Relaxed structures from a DFT study of these cases:
- (cyclopentadienyl)tris(dimethylamido)hafnium adsorbed on a full inhibitor layer of HCOOH (bound by HCOOH → CHO2* + ½ H2; 7.6 per nm²) on bare Ru(0001)
- the reaction HfCp(NMe2)3 → C11H22HfN3* + H* (by C-H scission; HfCp(NMe2)3 = (cyclopentadienyl)tris(dimethylamido)hafnium) at a full inhibitor layer of HCOOH (bound by HCOOH → CHO2* + ½ H2; 7.6 per nm²) on bare Ru(0001)
- the reaction [CHO2]* + HfCp(NMe2)3 → NMe2* + [CHO2]Hf(C5H5)(NMe2)2* (HfCp(NMe2)3 = (cyclopentadienyl)tris(dimethylamido)hafnium) at a full inhibitor layer of HCOOH (bound by HCOOH → CHO2* + ½ H2; 7.6 per nm²) on bare Ru(0001)
- the reaction HfCp(NMe2)3 → Hf(C5H5)(NMe2)2* + NMe2* (HfCp(NMe2)3 = (cyclopentadienyl)tris(dimethylamido)hafnium) at a full inhibitor layer of HCOOH (bound by HCOOH → CHO2* + ½ H2; 7.6 per nm²) on bare Ru(0001)
- (cyclopentadienyl)tris(dimethylamido)hafnium adsorbed on a full inhibitor layer of HCOOH (bound by HCOOH → CHO2* + ½ H2; 7.6 per nm²), less one molecule per cell, on bare Ru(0001)
- the reaction HfCp(NMe2)3 → C11H22HfN3* + H* (by C-H scission; HfCp(NMe2)3 = (cyclopentadienyl)tris(dimethylamido)hafnium) at a full inhibitor layer of HCOOH (bound by HCOOH → CHO2* + ½ H2; 7.6 per nm²), less one molecule per cell, on bare Ru(0001)
- the reaction HfCp(NMe2)3 → Hf(C5H5)(NMe2)2* + NMe2* (HfCp(NMe2)3 = (cyclopentadienyl)tris(dimethylamido)hafnium) at a full inhibitor layer of HCOOH (bound by HCOOH → CHO2* + ½ H2; 7.6 per nm²), less one molecule per cell, on bare Ru(0001)
- the reaction [CHO2]* + HfCp(NMe2)3 → NMe2* + [CHO2]Hf(C5H5)(NMe2)2* (HfCp(NMe2)3 = (cyclopentadienyl)tris(dimethylamido)hafnium) at a full inhibitor layer of HCOOH (bound by HCOOH → CHO2* + ½ H2; 7.6 per nm²), less one molecule per cell, on bare Ru(0001)

They can include metastable forms and reference structures, such as a clean host or a free molecule. Learned potentials proposed many of the starting structures, and made any amorphous part.

A slab (C23H35HfN3O24Ru100), relaxed in r2SCAN+rVV10 with the first 50 atoms held:
186
Lattice="13.485 0 0 -6.7425 11.6784 0 0 0 30" pbc="T T F"
Ru 0 1.557 6
Ru 2.697 1.557 6
Ru 5.394 1.557 6
Ru 8.091 1.557 6
Ru 10.788 1.557 6
Ru -1.349 3.893 6
Ru 1.348 3.893 6
Ru 4.045 3.893 6
Ru 6.742 3.893 6
Ru 9.439 3.893 6
Ru -2.697 6.229 6
Ru 0 6.229 6
Ru 2.697 6.229 6
Ru 5.394 6.229 6
Ru 8.091 6.229 6
Ru -4.046 8.564 6
Ru -1.349 8.564 6
Ru 1.348 8.564 6
Ru 4.045 8.564 6
Ru 6.742 8.564 6
Ru -5.394 10.9 6
Ru -2.697 10.9 6
Ru 0 10.9 6
Ru 2.697 10.9 6
Ru 5.394 10.9 6
Ru 1.348 0.779 8.126
Ru 4.045 0.779 8.126
Ru 6.742 0.779 8.126
Ru 9.439 0.779 8.126
Ru 12.136 0.779 8.126
Ru 0 3.114 8.126
Ru 2.697 3.114 8.126
Ru 5.394 3.114 8.126
Ru 8.091 3.114 8.126
Ru 10.788 3.114 8.126
Ru -1.349 5.45 8.126
Ru 1.348 5.45 8.126
Ru 4.045 5.45 8.126
Ru 6.742 5.45 8.126
Ru 9.439 5.45 8.126
Ru -2.697 7.786 8.126
Ru 0 7.786 8.126
Ru 2.697 7.786 8.126
Ru 5.394 7.786 8.126
Ru 8.091 7.786 8.126
Ru -4.046 10.121 8.126
Ru -1.349 10.121 8.126
Ru 1.348 10.121 8.126
Ru 4.045 10.121 8.126
Ru 6.742 10.121 8.126
Ru 5.399 6.223 10.245
Ru 1.348 8.568 10.239
Ru 4.043 8.568 10.249
Ru 2.693 10.91 10.25
Ru 0.008 1.56 10.256
Ru 2.699 1.556 10.255
Ru 5.389 1.555 10.257
Ru 8.093 1.561 10.254
Ru 10.794 1.564 10.254
Ru -1.346 3.893 10.253
Ru 1.349 3.898 10.262
Ru 4.049 3.888 10.251
Ru 6.74 3.888 10.256
Ru 9.441 3.892 10.258
Ru -2.693 6.224 10.253
Ru 0.004 6.229 10.255
Ru 2.703 6.224 10.252
Ru 8.092 6.226 10.255
Ru -4.052 8.562 10.252
Ru -1.347 8.564 10.252
Ru 6.736 8.561 10.251
Ru -5.395 10.897 10.257
Ru -2.701 10.898 10.264
Ru -0.001 10.892 10.258
Ru 5.392 10.904 10.255
Ru 2.686 7.792 12.247
Ru 1.348 0.737 12.301
Ru 6.78 0.75 12.293
Ru 4.051 0.76 12.3
Ru 9.479 0.802 12.292
Ru 12.125 0.798 12.29
Ru 0.025 3.118 12.3
Ru 2.686 3.093 12.296
Ru 5.408 3.101 12.304
Ru 8.069 3.115 12.296
Ru 10.793 3.153 12.298
Ru 4.048 5.445 12.286
Ru 9.461 5.437 12.296
Ru -1.306 5.479 12.3
Ru 1.394 5.478 12.295
Ru 6.743 5.465 12.288
Ru -2.724 7.792 12.283
Ru 0.002 7.793 12.286
Ru 5.346 7.799 12.286
Ru 8.053 7.761 12.29
Ru -4.054 10.077 12.296
Ru -1.364 10.131 12.302
Ru 1.351 10.124 12.288
Ru 4.034 10.104 12.286
Ru 6.741 10.129 12.288
O 2.486 2.995 14.348
O -0.091 7.715 14.345
O -2.88 7.884 14.349
O 1.32 10.245 14.35
O 1.249 0.491 14.376
O 4.136 0.6 14.357
O 7.029 0.565 14.364
O 9.709 0.841 14.36
O 11.952 0.854 14.361
O 0.232 3.119 14.353
O 5.618 3.072 14.365
O 7.871 3.117 14.359
O 10.753 3.384 14.361
O 9.579 5.3 14.368
O 3.924 5.479 14.355
O 6.761 5.635 14.355
O -1.124 5.712 14.365
O 1.687 5.673 14.372
O 7.872 7.582 14.36
O 5.106 7.936 14.369
O -4.062 9.792 14.37
O 4.031 9.907 14.367
O -1.49 10.318 14.377
O 6.79 10.267 14.358
C 10.83 0.849 14.921
C 1.355 3.019 14.907
C 6.746 3.076 14.916
C 10.185 4.352 14.923
C 2.815 5.571 14.928
C 7.305 6.613 14.918
C -0.632 6.732 14.91
C -3.506 8.806 14.918
C 4.59 8.934 14.928
C -6.112 11.224 14.923
C -2.043 11.314 14.922
C 0.856 11.262 14.912
H 10.83 0.854 16.02
H 1.364 2.985 16.004
H 6.752 3.038 16.014
H 10.222 4.367 16.021
H 2.816 5.547 16.028
H 7.281 6.623 16.017
H -0.672 6.767 16.006
H -3.557 8.762 16.014
H 4.605 8.943 16.028
H -6.144 11.231 16.022
H -2.035 11.338 16.021
H 0.926 11.292 16.008
H 4.38 2.542 16.203
H -0.244 4.521 16.634
H 2.317 0.992 16.72
H 4.727 6.305 16.834
H 5.161 4.61 16.877
H -0.462 2.142 16.952
C 4.165 2.115 17.175
C 3.055 1.286 17.451
C 4.86 5.445 17.507
C 0.122 4.629 17.666
H 0.814 5.475 17.688
C -0.143 2.292 17.997
N 0.77 3.411 18.125
H 2.862 7.119 18.108
N 3.645 5.153 18.245
H 5.691 5.698 18.187
H -0.742 4.886 18.299
H 0.315 1.367 18.352
C 4.906 2.258 18.376
H 5.804 2.846 18.505
H -1.054 2.459 18.591
C 3.094 0.934 18.821
Hf 2.703 3.41 18.809
C 3.153 6.374 18.866
H 2.378 0.32 19.349
C 4.246 1.532 19.394
H 2.283 6.175 19.497
H 3.922 6.841 19.5
H 4.553 1.454 20.427
N 2.369 3.787 20.789
H 0.315 3.407 20.879
H 4.403 4.244 21.065
C 1.15 3.623 21.546
C 3.489 4.102 21.65
H 0.905 4.534 22.115
H 3.314 5.032 22.214
H 1.225 2.803 22.279
H 3.684 3.308 22.39

A slab (C23H35HfN3O24Ru100), relaxed in r2SCAN+rVV10 with the first 50 atoms held:
186
Lattice="13.485 0 0 -6.7425 11.6784 0 0 0 30" pbc="T T F"
Ru 0 1.557 6
Ru 2.697 1.557 6
Ru 5.394 1.557 6
Ru 8.091 1.557 6
Ru 10.788 1.557 6
Ru -1.349 3.893 6
Ru 1.348 3.893 6
Ru 4.045 3.893 6
Ru 6.742 3.893 6
Ru 9.439 3.893 6
Ru -2.697 6.229 6
Ru 0 6.229 6
Ru 2.697 6.229 6
Ru 5.394 6.229 6
Ru 8.091 6.229 6
Ru -4.046 8.564 6
Ru -1.349 8.564 6
Ru 1.348 8.564 6
Ru 4.045 8.564 6
Ru 6.742 8.564 6
Ru -5.394 10.9 6
Ru -2.697 10.9 6
Ru 0 10.9 6
Ru 2.697 10.9 6
Ru 5.394 10.9 6
Ru 1.348 0.779 8.126
Ru 4.045 0.779 8.126
Ru 6.742 0.779 8.126
Ru 9.439 0.779 8.126
Ru 12.136 0.779 8.126
Ru 0 3.114 8.126
Ru 2.697 3.114 8.126
Ru 5.394 3.114 8.126
Ru 8.091 3.114 8.126
Ru 10.788 3.114 8.126
Ru -1.349 5.45 8.126
Ru 1.348 5.45 8.126
Ru 4.045 5.45 8.126
Ru 6.742 5.45 8.126
Ru 9.439 5.45 8.126
Ru -2.697 7.786 8.126
Ru 0 7.786 8.126
Ru 2.697 7.786 8.126
Ru 5.394 7.786 8.126
Ru 8.091 7.786 8.126
Ru -4.046 10.121 8.126
Ru -1.349 10.121 8.126
Ru 1.348 10.121 8.126
Ru 4.045 10.121 8.126
Ru 6.742 10.121 8.126
Ru 5.399 6.223 10.244
Ru 1.348 8.568 10.238
Ru 4.043 8.569 10.249
Ru 2.693 10.91 10.249
Ru 0.008 1.56 10.255
Ru 2.7 1.556 10.254
Ru 5.388 1.556 10.257
Ru 8.093 1.561 10.253
Ru 10.794 1.564 10.254
Ru -1.346 3.892 10.252
Ru 1.349 3.898 10.261
Ru 4.049 3.889 10.25
Ru 6.741 3.888 10.256
Ru 9.441 3.892 10.257
Ru -2.694 6.223 10.252
Ru 0.004 6.229 10.254
Ru 2.702 6.224 10.252
Ru 8.092 6.226 10.254
Ru -4.052 8.563 10.251
Ru -1.345 8.563 10.251
Ru 6.736 8.561 10.251
Ru -5.394 10.897 10.256
Ru -2.702 10.898 10.264
Ru -0.001 10.891 10.257
Ru 5.392 10.903 10.255
Ru 2.685 7.792 12.245
Ru 1.35 0.737 12.299
Ru 6.781 0.75 12.291
Ru 4.051 0.759 12.299
Ru 9.48 0.803 12.291
Ru 12.126 0.799 12.289
Ru 0.025 3.117 12.298
Ru 2.687 3.092 12.293
Ru 5.408 3.1 12.303
Ru 8.069 3.115 12.295
Ru 10.794 3.153 12.296
Ru 4.049 5.446 12.284
Ru 9.462 5.437 12.294
Ru -1.305 5.478 12.297
Ru 1.394 5.477 12.295
Ru 6.743 5.464 12.286
Ru -2.724 7.792 12.28
Ru 0.003 7.793 12.285
Ru 5.346 7.799 12.285
Ru 8.053 7.761 12.289
Ru -4.054 10.076 12.295
Ru -1.363 10.129 12.3
Ru 1.353 10.124 12.287
Ru 4.034 10.104 12.286
Ru 6.741 10.128 12.286
O 2.489 2.994 14.344
O -0.092 7.715 14.344
O -2.879 7.884 14.347
O 1.321 10.244 14.348
O 1.251 0.49 14.375
O 4.139 0.599 14.356
O 7.031 0.564 14.362
O 9.711 0.84 14.359
O 11.954 0.853 14.36
O 0.235 3.119 14.352
O 5.618 3.07 14.364
O 7.871 3.117 14.358
O 10.755 3.384 14.36
O 9.581 5.299 14.366
O 3.924 5.479 14.354
O 6.762 5.635 14.354
O -1.122 5.712 14.364
O 1.687 5.674 14.37
O 7.873 7.582 14.358
O 5.106 7.936 14.368
O -4.06 9.791 14.369
O 4.033 9.907 14.367
O -1.489 10.318 14.375
O 6.79 10.267 14.356
C 10.832 0.847 14.92
C 1.358 3.019 14.905
C 6.747 3.074 14.915
C 10.187 4.351 14.922
C 2.815 5.57 14.926
C 7.306 6.612 14.917
C -0.631 6.732 14.909
C -3.504 8.806 14.917
C 4.592 8.935 14.928
C -6.111 11.224 14.921
C -2.04 11.313 14.921
C 0.858 11.261 14.912
H 10.831 0.849 16.019
H 1.369 2.988 16.002
H 6.753 3.037 16.013
H 10.224 4.366 16.02
H 2.816 5.551 16.027
H 7.284 6.622 16.016
H -0.67 6.767 16.005
H -3.552 8.762 16.014
H 4.612 8.945 16.027
H -6.145 11.231 16.021
H -2.031 11.336 16.02
H 0.928 11.291 16.007
H 4.38 2.514 16.203
H 2.317 0.968 16.732
H -0.241 4.54 16.662
H 5.124 4.59 16.841
H 4.731 6.295 16.839
H -0.465 2.154 16.922
C 4.165 2.094 17.178
C 3.057 1.266 17.46
C 4.858 5.42 17.493
C 0.123 4.619 17.697
H 0.813 5.466 17.746
C -0.135 2.273 17.968
N 0.776 3.39 18.12
H 2.892 7.121 18.134
H 5.708 5.64 18.16
H 0.33 1.339 18.291
H -0.743 4.851 18.337
N 3.651 5.143 18.25
C 4.907 2.245 18.377
H 5.804 2.835 18.502
H -1.041 2.419 18.577
C 3.097 0.92 18.832
Hf 2.707 3.396 18.807
C 3.19 6.371 18.885
H 2.382 0.309 19.364
C 4.249 1.523 19.4
H 2.334 6.182 19.536
H 3.983 6.826 19.5
H 4.557 1.451 20.433
H 0.282 3.485 20.822
N 2.35 3.789 20.779
H 4.393 4.173 21.1
C 1.105 3.695 21.507
C 3.457 4.089 21.662
H 0.879 4.635 22.035
H 3.305 5.045 22.186
H 1.13 2.9 22.269
H 3.596 3.315 22.433

A slab (C23H35HfN3O24Ru100), relaxed in r2SCAN+rVV10 with the first 50 atoms held:
186
Lattice="13.485 0 0 -6.7425 11.6784 0 0 0 30" pbc="T T F"
Ru 0 1.557 6
Ru 2.697 1.557 6
Ru 5.394 1.557 6
Ru 8.091 1.557 6
Ru 10.788 1.557 6
Ru -1.349 3.893 6
Ru 1.348 3.893 6
Ru 4.045 3.893 6
Ru 6.742 3.893 6
Ru 9.439 3.893 6
Ru -2.697 6.229 6
Ru 0 6.229 6
Ru 2.697 6.229 6
Ru 5.394 6.229 6
Ru 8.091 6.229 6
Ru -4.046 8.564 6
Ru -1.349 8.564 6
Ru 1.348 8.564 6
Ru 4.045 8.564 6
Ru 6.742 8.564 6
Ru -5.394 10.9 6
Ru -2.697 10.9 6
Ru 0 10.9 6
Ru 2.697 10.9 6
Ru 5.394 10.9 6
Ru 1.348 0.779 8.126
Ru 4.045 0.779 8.126
Ru 6.742 0.779 8.126
Ru 9.439 0.779 8.126
Ru 12.136 0.779 8.126
Ru 0 3.114 8.126
Ru 2.697 3.114 8.126
Ru 5.394 3.114 8.126
Ru 8.091 3.114 8.126
Ru 10.788 3.114 8.126
Ru -1.349 5.45 8.126
Ru 1.348 5.45 8.126
Ru 4.045 5.45 8.126
Ru 6.742 5.45 8.126
Ru 9.439 5.45 8.126
Ru -2.697 7.786 8.126
Ru 0 7.786 8.126
Ru 2.697 7.786 8.126
Ru 5.394 7.786 8.126
Ru 8.091 7.786 8.126
Ru -4.046 10.121 8.126
Ru -1.349 10.121 8.126
Ru 1.348 10.121 8.126
Ru 4.045 10.121 8.126
Ru 6.742 10.121 8.126
Ru 5.377 1.565 10.217
Ru 0.005 1.557 10.257
Ru 2.699 1.559 10.25
Ru 8.094 1.556 10.253
Ru 10.788 1.556 10.254
Ru -1.346 3.884 10.253
Ru 1.349 3.893 10.264
Ru 4.044 3.892 10.252
Ru 6.742 3.89 10.252
Ru 9.442 3.888 10.257
Ru -2.692 6.222 10.25
Ru 0.008 6.229 10.257
Ru 2.702 6.231 10.258
Ru 5.398 6.222 10.251
Ru 8.094 6.225 10.255
Ru -4.048 8.561 10.253
Ru -1.342 8.562 10.251
Ru 1.346 8.572 10.253
Ru 4.04 8.566 10.256
Ru 6.74 8.561 10.25
Ru -5.385 10.895 10.256
Ru -2.698 10.895 10.255
Ru 0.005 10.902 10.251
Ru 2.695 10.908 10.279
Ru 5.396 10.902 10.257
Ru 6.73 0.79 12.242
Ru 1.361 0.736 12.292
Ru 4.068 0.765 12.278
Ru 12.126 0.794 12.293
Ru 0.024 3.108 12.302
Ru 2.688 3.084 12.305
Ru 5.409 3.1 12.286
Ru 8.07 3.107 12.294
Ru 10.784 3.139 12.298
Ru 4.047 5.446 12.293
Ru 9.462 5.43 12.293
Ru -1.311 5.457 12.286
Ru 1.391 5.457 12.298
Ru 6.75 5.46 12.29
Ru -2.712 7.787 12.279
Ru -0.02 7.775 12.297
Ru 2.672 7.811 12.288
Ru 5.368 7.798 12.286
Ru 8.068 7.758 12.288
Ru -4.023 10.081 12.299
Ru -1.331 10.14 12.289
Ru 4.079 10.107 12.301
Ru 6.771 10.13 12.286
Ru 9.472 0.796 12.364
Ru 1.349 10.11 12.351
H 7.986 0.088 13.238
O 1.322 0.497 14.373
O 4.222 0.648 14.353
O 12.011 0.861 14.368
O 2.481 2.941 14.389
O 7.85 3.034 14.382
O 0.224 3.074 14.366
O 5.593 3.079 14.358
O 10.728 3.35 14.365
O 9.567 5.274 14.374
O 1.64 5.495 14.379
O 3.895 5.477 14.367
O -1.16 5.605 14.358
O 6.794 5.633 14.368
O -0.168 7.62 14.381
O 7.944 7.564 14.365
O -2.838 7.875 14.358
O 2.532 7.931 14.373
O 5.286 7.974 14.361
O -3.943 9.829 14.398
O 4.257 9.97 14.388
O 6.902 10.257 14.361
O -1.29 10.428 14.381
O 9.766 0.813 14.456
O 1.41 9.871 14.458
C 1.339 2.962 14.921
C 6.715 3.117 14.915
C 10.164 4.317 14.924
C 2.775 5.526 14.921
C -0.667 6.605 14.923
C 7.363 6.604 14.921
C -3.434 8.812 14.928
C 4.837 8.993 14.926
C -6.016 11.221 14.925
C -1.912 11.384 14.904
C 10.91 0.839 14.964
C 1.948 8.866 14.967
H 1.317 2.899 16.022
H 6.702 3.207 16.01
H 10.189 4.325 16.024
H 2.779 5.59 16.019
H -0.672 6.592 16.024
H 7.35 6.614 16.022
H -3.503 8.742 16.026
H 4.926 9.023 16.023
H -6.032 11.225 16.025
H -1.918 11.403 16
H 1.484 11.48 16.036
H 10.956 0.844 16.065
H 1.933 8.798 16.067
H 2.926 1.104 16.441
H 7.745 1.536 16.511
H 4.141 3.276 16.493
H -0.411 9.801 16.543
C 7.601 0.47 16.625
H 5.236 4.629 16.599
C 4.651 3.927 17.205
N 6.668 0.024 17.414
C 3.002 0.867 17.498
C -0.156 10.234 17.517
H -3.159 10.396 17.462
H 3.908 4.517 17.762
H 0.811 9.837 17.834
C -3.37 11.284 18.037
N 5.501 3.183 18.136
H 7.015 4.65 18.229
H -0.902 9.953 18.259
H 2.493 2.781 18.509
Hf 5.216 1.227 18.588
C 2.778 1.743 18.584
C 6.317 4.121 18.892
H 7.834 1.564 19.284
H 5.689 4.882 19.375
C -3.358 11.386 19.445
H 6.894 3.622 19.669
C 3.029 1.037 19.786
H -3.102 10.596 20.136
C 7.553 1.196 20.276
N 6.124 0.921 20.368
H 8.145 0.289 20.462
H 2.954 1.444 20.783
H 7.862 1.958 21.004
C 5.783 0.465 21.695
H 4.716 0.27 21.779
H -0.421 11.221 21.952
H 6.051 1.216 22.452

A slab (C23H35HfN3O24Ru100), relaxed in r2SCAN+rVV10 with the first 50 atoms held:
186
Lattice="13.485 0 0 -6.7425 11.6784 0 0 0 30" pbc="T T F"
Ru 0 1.557 6
Ru 2.697 1.557 6
Ru 5.394 1.557 6
Ru 8.091 1.557 6
Ru 10.788 1.557 6
Ru -1.349 3.893 6
Ru 1.348 3.893 6
Ru 4.045 3.893 6
Ru 6.742 3.893 6
Ru 9.439 3.893 6
Ru -2.697 6.229 6
Ru 0 6.229 6
Ru 2.697 6.229 6
Ru 5.394 6.229 6
Ru 8.091 6.229 6
Ru -4.046 8.564 6
Ru -1.349 8.564 6
Ru 1.348 8.564 6
Ru 4.045 8.564 6
Ru 6.742 8.564 6
Ru -5.394 10.9 6
Ru -2.697 10.9 6
Ru 0 10.9 6
Ru 2.697 10.9 6
Ru 5.394 10.9 6
Ru 1.348 0.779 8.126
Ru 4.045 0.779 8.126
Ru 6.742 0.779 8.126
Ru 9.439 0.779 8.126
Ru 12.136 0.779 8.126
Ru 0 3.114 8.126
Ru 2.697 3.114 8.126
Ru 5.394 3.114 8.126
Ru 8.091 3.114 8.126
Ru 10.788 3.114 8.126
Ru -1.349 5.45 8.126
Ru 1.348 5.45 8.126
Ru 4.045 5.45 8.126
Ru 6.742 5.45 8.126
Ru 9.439 5.45 8.126
Ru -2.697 7.786 8.126
Ru 0 7.786 8.126
Ru 2.697 7.786 8.126
Ru 5.394 7.786 8.126
Ru 8.091 7.786 8.126
Ru -4.046 10.121 8.126
Ru -1.349 10.121 8.126
Ru 1.348 10.121 8.126
Ru 4.045 10.121 8.126
Ru 6.742 10.121 8.126
Ru 2.699 1.558 10.247
Ru 5.381 1.564 10.217
Ru 4.044 3.893 10.25
Ru 6.739 8.561 10.248
Ru 0.004 1.558 10.255
Ru 8.092 1.556 10.255
Ru 10.787 1.557 10.255
Ru -1.347 3.884 10.254
Ru 1.348 3.894 10.263
Ru 6.742 3.891 10.253
Ru 9.44 3.887 10.26
Ru -2.693 6.222 10.251
Ru 0.008 6.229 10.257
Ru 2.702 6.23 10.259
Ru 5.397 6.223 10.251
Ru 8.094 6.224 10.254
Ru -4.047 8.561 10.251
Ru -1.343 8.564 10.255
Ru 1.346 8.571 10.253
Ru 4.039 8.567 10.256
Ru -5.386 10.894 10.254
Ru -2.695 10.895 10.255
Ru 0.003 10.904 10.252
Ru 2.694 10.91 10.278
Ru 5.395 10.902 10.256
Ru 6.732 0.79 12.248
Ru 1.36 0.736 12.286
Ru 4.069 0.767 12.276
Ru 12.127 0.794 12.291
Ru 0.023 3.108 12.304
Ru 2.686 3.085 12.296
Ru 5.406 3.102 12.285
Ru 8.066 3.11 12.3
Ru 10.782 3.139 12.3
Ru 4.046 5.445 12.295
Ru 9.46 5.433 12.295
Ru -1.313 5.457 12.286
Ru 1.39 5.455 12.3
Ru 6.75 5.464 12.291
Ru -2.713 7.787 12.281
Ru -0.019 7.773 12.297
Ru 2.675 7.805 12.288
Ru 5.367 7.8 12.285
Ru 8.07 7.761 12.282
Ru -4.026 10.08 12.294
Ru -1.332 10.142 12.302
Ru 1.347 10.105 12.343
Ru 4.075 10.108 12.299
Ru 6.768 10.13 12.284
Ru 9.469 0.798 12.366
H 7.976 0.089 13.251
O 1.321 0.497 14.361
O 4.193 0.651 14.351
O 12.023 0.86 14.369
O 2.49 2.934 14.365
O 0.234 3.062 14.37
O 5.567 3.111 14.366
O 7.826 3.072 14.399
O 10.731 3.357 14.371
O 9.573 5.285 14.382
O 1.642 5.481 14.382
O 3.897 5.46 14.376
O -1.16 5.6 14.358
O 6.791 5.656 14.374
O -0.165 7.613 14.382
O 7.941 7.587 14.354
O -2.839 7.88 14.364
O 2.544 7.905 14.382
O 5.284 7.981 14.361
O -3.954 9.827 14.386
O 1.404 9.827 14.433
O 4.247 9.973 14.389
O 6.897 10.26 14.361
O -1.323 10.434 14.421
O 9.779 0.821 14.461
C 1.355 2.939 14.914
C 6.686 3.164 14.921
C 10.195 4.343 14.926
C 2.776 5.494 14.928
C -0.664 6.599 14.925
C 7.34 6.644 14.916
C -3.433 8.821 14.928
C 4.833 9 14.926
C -6.015 11.225 14.918
C -1.994 11.368 14.925
C 10.925 0.839 14.967
C 1.944 8.833 14.963
H 1.123 11.292 15.595
H 7.936 1.433 15.991
H 1.354 2.85 16.012
H 6.675 3.266 16.017
H 10.274 4.381 16.023
H 2.776 5.521 16.029
H -0.668 6.585 16.025
H 7.293 6.691 16.014
H -3.486 8.778 16.028
H 4.927 9.032 16.023
H -6.029 11.234 16.018
H -2.107 11.357 16.019
H 10.974 0.838 16.069
H 4.053 1.968 16.071
H 1.911 8.782 16.065
C 7.566 0.445 16.237
H -0.285 9.944 16.663
H 4.888 4.357 16.82
C 4.099 2.313 17.098
H 8.132 4.844 17.051
N 6.795 0.27 17.256
H 9.342 2.701 17.439
C 4.531 3.594 17.5
C -0.337 10.565 17.561
C 7.683 4.72 18.045
H 6.713 5.214 18.043
H -1.356 10.54 17.954
H 3.287 0.61 18.287
C 3.691 1.613 18.265
H 0.327 10.173 18.336
C 8.839 2.652 18.413
N 7.54 3.32 18.377
Hf 6.126 1.917 18.578
H 8.735 1.588 18.671
H 8.333 5.229 18.77
C 4.403 3.69 18.908
H 9.497 3.101 19.168
C 3.87 2.465 19.385
H 4.664 4.543 19.518
H -1.916 11.427 20.189
N 6.507 1.014 20.362
H 3.65 2.226 20.414
C -1.121 11.675 20.896
H 8.156 2.17 20.968
H -0.576 10.746 21.114
C 7.524 1.363 21.335
H 8.166 0.502 21.569
H 5.146 0.325 21.832
H 7.07 1.695 22.28

A slab (C12H12O24Ru100), relaxed in r2SCAN+rVV10 with the first 50 atoms held:
148
Lattice="13.485 0 0 -6.7425 11.6784 0 0 0 25" pbc="T T F"
Ru 0 1.557 6
Ru 2.697 1.557 6
Ru 5.394 1.557 6
Ru 8.091 1.557 6
Ru 10.788 1.557 6
Ru -1.349 3.893 6
Ru 1.348 3.893 6
Ru 4.045 3.893 6
Ru 6.742 3.893 6
Ru 9.439 3.893 6
Ru -2.697 6.229 6
Ru 0 6.229 6
Ru 2.697 6.229 6
Ru 5.394 6.229 6
Ru 8.091 6.229 6
Ru -4.046 8.564 6
Ru -1.349 8.564 6
Ru 1.348 8.564 6
Ru 4.045 8.564 6
Ru 6.742 8.564 6
Ru -5.394 10.9 6
Ru -2.697 10.9 6
Ru 0 10.9 6
Ru 2.697 10.9 6
Ru 5.394 10.9 6
Ru 1.348 0.779 8.126
Ru 4.045 0.779 8.126
Ru 6.742 0.779 8.126
Ru 9.439 0.779 8.126
Ru 12.136 0.779 8.126
Ru 0 3.114 8.126
Ru 2.697 3.114 8.126
Ru 5.394 3.114 8.126
Ru 8.091 3.114 8.126
Ru 10.788 3.114 8.126
Ru -1.349 5.45 8.126
Ru 1.348 5.45 8.126
Ru 4.045 5.45 8.126
Ru 6.742 5.45 8.126
Ru 9.439 5.45 8.126
Ru -2.697 7.786 8.126
Ru 0 7.786 8.126
Ru 2.697 7.786 8.126
Ru 5.394 7.786 8.126
Ru 8.091 7.786 8.126
Ru -4.046 10.121 8.126
Ru -1.349 10.121 8.126
Ru 1.348 10.121 8.126
Ru 4.045 10.121 8.126
Ru 6.742 10.121 8.126
Ru 5.385 1.56 10.248
Ru 8.097 1.562 10.249
Ru 5.396 6.223 10.249
Ru 6.738 8.562 10.249
Ru -0.001 10.896 10.244
Ru 0.005 1.56 10.255
Ru 2.702 1.557 10.253
Ru 10.788 1.559 10.256
Ru -1.348 3.886 10.253
Ru 1.347 3.895 10.265
Ru 4.046 3.892 10.252
Ru 6.74 3.89 10.255
Ru 9.437 3.89 10.259
Ru -2.695 6.223 10.25
Ru 0.006 6.228 10.256
Ru 2.7 6.231 10.26
Ru 8.092 6.227 10.255
Ru -4.05 8.563 10.253
Ru -1.347 8.564 10.252
Ru 1.346 8.57 10.253
Ru 4.039 8.562 10.254
Ru -5.387 10.896 10.255
Ru -2.699 10.898 10.259
Ru 2.696 10.908 10.25
Ru 5.399 10.904 10.254
Ru 6.759 0.773 12.243
Ru 1.352 0.741 12.289
Ru 4.062 0.766 12.297
Ru 9.453 0.781 12.3
Ru 12.114 0.797 12.295
Ru 0.02 3.111 12.306
Ru 2.683 3.09 12.3
Ru 5.4 3.107 12.297
Ru 8.062 3.096 12.3
Ru 10.781 3.14 12.296
Ru 9.458 5.431 12.295
Ru -1.316 5.461 12.288
Ru 1.389 5.461 12.304
Ru 4.041 5.454 12.293
Ru 6.748 5.463 12.291
Ru -2.72 7.792 12.282
Ru -0.024 7.777 12.29
Ru 2.659 7.822 12.298
Ru 5.364 7.799 12.284
Ru 8.063 7.761 12.291
Ru -4.029 10.085 12.298
Ru -1.328 10.147 12.294
Ru 1.354 10.134 12.285
Ru 4.072 10.111 12.285
Ru 6.767 10.132 12.285
O 1.395 10.015 14.343
O 1.288 0.515 14.353
O 4.25 0.659 14.367
O 9.649 0.771 14.36
O 11.902 0.852 14.357
O 2.481 2.954 14.356
O 7.815 2.972 14.379
O 0.226 3.07 14.362
O 5.565 3.082 14.363
O 10.705 3.337 14.357
O 9.557 5.267 14.367
O 1.645 5.518 14.381
O 3.896 5.509 14.352
O -1.165 5.617 14.353
O 6.799 5.629 14.354
O -0.181 7.636 14.357
O 7.934 7.569 14.359
O -2.847 7.896 14.353
O 2.456 8.034 14.378
O 5.263 7.974 14.351
O -3.943 9.852 14.378
O 4.247 9.975 14.361
O 6.89 10.264 14.356
O -1.26 10.451 14.368
C 10.775 0.811 14.914
C 1.349 2.954 14.909
C 6.683 3.044 14.927
C 10.145 4.306 14.921
C 2.783 5.536 14.922
C -0.678 6.627 14.913
C 7.356 6.603 14.915
C -3.421 8.849 14.925
C 1.884 9.017 14.917
C 4.807 8.995 14.913
C -6.036 11.237 14.916
C -1.843 11.421 14.921
H 10.775 0.814 16.011
H 1.349 2.867 16.004
H 6.675 3.057 16.026
H 10.165 4.309 16.019
H 2.8 5.569 16.02
H -0.687 6.628 16.011
H 7.339 6.608 16.013
H -3.454 8.816 16.022
H 1.825 9.008 16.013
H 4.877 9.023 16.009
H -6.051 11.249 16.014
H -1.771 11.469 16.017
